Relaxed structures: AlP

In AlP, one Al atom in 24 was replaced by Ag or Bi. All runs used one cell of 48 atoms, in which the atoms and the lattice relaxed.

AlP (P63/mmc), relaxed in r2SCAN+SOC:
{"group": "P6_3/mmc", "cell": {"a": 3.6, "c": 5.699}, "sites": [["Al", "2a", 0, 0, 0], ["P", "2d", "1/3", "2/3", 0.75]]}

Ag substituting for Al in AlP (P63/mmc), 1 in 24, relaxed in r2SCAN:
{"group": "R-3", "cell": {"a": 12.491, "c": 17.168}, "sites": [["Ag", "3a", 0, 0, 0], ["Al", "3b", 0, 0, 0.5], ["Al", "6c", 0, 0, 0.1644], ["Al", "6c", 0, 0, 0.3324], ["Al", "9d", 0, 0.5, 0.5], ["Al", "9e", 0, 0.5, 0], ["Al", "18f", 0.0003, 0.5001, 0.6665], ["Al", "18f", 0.0025, 0.5007, 0.1659], ["P", "18f", 0, 0.1657, 0.4164], ["P", "18f", 0.0001, 0.3343, 0.2507], ["P", "18f", 0.0002, 0.8333, 0.2501], ["P", "18f", 0.0007, 0.1722, 0.0868]]}

Ag substituting for Al in AlP (P63/mmc), 1 in 24, relaxed in PBEsol:
{"group": "R-3", "cell": {"a": 12.418, "c": 17.219}, "sites": [["Ag", "3a", 0, 0, 0], ["Al", "3b", 0, 0, 0.5], ["Al", "6c", 0, 0, 0.1644], ["Al", "6c", 0, 0, 0.3324], ["Al", "9d", 0, 0.5, 0.5], ["Al", "9e", 0, 0.5, 0], ["Al", "18f", 0, 0.5, 0.6664], ["Al", "18f", 0.0024, 0.5004, 0.166], ["P", "18f", 0.0001, 0.8344, 0.5837], ["P", "18f", 0.0002, 0.334, 0.2505], ["P", "18f", 0.0003, 0.8334, 0.2498], ["P", "18f", 0.0008, 0.1719, 0.0858]]}

Ag substituting for Al in AlP (P63/mmc), 1 in 24, relaxed in r2SCAN+SOC:
{"group": "R-3", "cell": {"a": 12.49, "c": 17.165}, "sites": [["Ag", "3a", 0, 0, 0], ["Al", "3b", 0, 0, 0.5], ["Al", "6c", 0, 0, 0.1646], ["Al", "6c", 0, 0, 0.3325], ["Al", "9d", 0, 0.5, 0.5], ["Al", "9e", 0, 0.5, 0], ["Al", "18f", 0.0003, 0.5, 0.6665], ["Al", "18f", 0.0025, 0.5004, 0.1659], ["P", "18f", 0.0001, 0.3342, 0.2507], ["P", "18f", 0.0002, 0.8343, 0.5835], ["P", "18f", 0.0003, 0.8333, 0.2502], ["P", "18f", 0.0006, 0.1721, 0.0868]]}

Ag substituting for Al in AlP (P63/mmc), 1 in 24, relaxed in HSE06:
{"group": "R-3", "cell": {"a": 12.457, "c": 17.159}, "sites": [["Ag", "3a", 0, 0, 0], ["Al", "3b", 0, 0, 0.5], ["Al", "6c", 0, 0, 0.1638], ["Al", "6c", 0, 0, 0.3321], ["Al", "9d", 0, 0.5, 0.5], ["Al", "9e", 0, 0.5, 0], ["Al", "18f", 0.0006, 0.5003, 0.6664], ["Al", "18f", 0.0028, 0.5008, 0.1658], ["P", "18f", 0, 0.3345, 0.2511], ["P", "18f", 0.0002, 0.8345, 0.5836], ["P", "18f", 0.0005, 0.8335, 0.2502], ["P", "18f", 0.0005, 0.1724, 0.0874]]}

Bi substituting for Al in AlP (P63/mmc), 1 in 24, relaxed in r2SCAN:
{"group": "R-3", "cell": {"a": 12.522, "c": 17.414}, "sites": [["Al", "3b", 0, 0, 0.5], ["Al", "6c", 0, 0, 0.1744], ["Al", "6c", 0, 0, 0.3356], ["Al", "9d", 0, 0.5, 0.5], ["Al", "9e", 0, 0.5, 0], ["Al", "18f", 0.0037, 0.5019, 0.3329], ["Al", "18f", 0.0043, 0.5, 0.1644], ["Bi", "3a", 0, 0, 0], ["P", "18f", 0.0003, 0.6652, 0.748], ["P", "18f", 0.0003, 0.833, 0.2519], ["P", "18f", 0.0007, 0.8347, 0.5828], ["P", "18f", 0.002, 0.1766, 0.0918]]}

Bi substituting for Al in AlP (P63/mmc), 1 in 24, relaxed in PBEsol:
{"group": "R-3", "cell": {"a": 12.46, "c": 17.444}, "sites": [["Al", "3b", 0, 0, 0.5], ["Al", "6c", 0, 0, 0.1733], ["Al", "6c", 0, 0, 0.3348], ["Al", "9d", 0, 0.5, 0.5], ["Al", "9e", 0, 0.5, 0], ["Al", "18f", 0.0021, 0.5006, 0.3331], ["Al", "18f", 0.0051, 0.4995, 0.1644], ["Bi", "3a", 0, 0, 0], ["P", "18f", 0.0003, 0.6657, 0.7484], ["P", "18f", 0.0004, 0.8327, 0.2515], ["P", "18f", 0.0013, 0.8353, 0.5834], ["P", "18f", 0.0025, 0.1772, 0.0915]]}

Bi substituting for Al in AlP (P63/mmc), 1 in 24, relaxed in r2SCAN+SOC:
{"group": "R-3", "cell": {"a": 12.526, "c": 17.403}, "sites": [["Al", "3b", 0, 0, 0.5], ["Al", "6c", 0, 0, 0.1744], ["Al", "6c", 0, 0, 0.3356], ["Al", "9d", 0, 0.5, 0.5], ["Al", "9e", 0, 0.5, 0], ["Al", "18f", 0.0035, 0.5018, 0.3329], ["Al", "18f", 0.0043, 0.4999, 0.1644], ["Bi", "3a", 0, 0, 0], ["P", "18f", 0.0004, 0.8329, 0.252], ["P", "18f", 0.0004, 0.6653, 0.748], ["P", "18f", 0.0007, 0.8347, 0.5828], ["P", "18f", 0.002, 0.1765, 0.0919]]}

Bi substituting for Al in AlP (P63/mmc), 1 in 24, relaxed in HSE06:
{"group": "R-3", "cell": {"a": 12.471, "c": 17.426}, "sites": [["Al", "3b", 0, 0, 0.5], ["Al", "6c", 0, 0, 0.1739], ["Al", "6c", 0, 0, 0.3354], ["Al", "9d", 0, 0.5, 0.5], ["Al", "9e", 0, 0.5, 0], ["Al", "18f", 0.0037, 0.5019, 0.3329], ["Al", "18f", 0.0044, 0.4996, 0.1643], ["Bi", "3a", 0, 0, 0], ["P", "18f", 0.0002, 0.6651, 0.7478], ["P", "18f", 0.0004, 0.8331, 0.252], ["P", "18f", 0.001, 0.8347, 0.5827], ["P", "18f", 0.0022, 0.1763, 0.092]]}
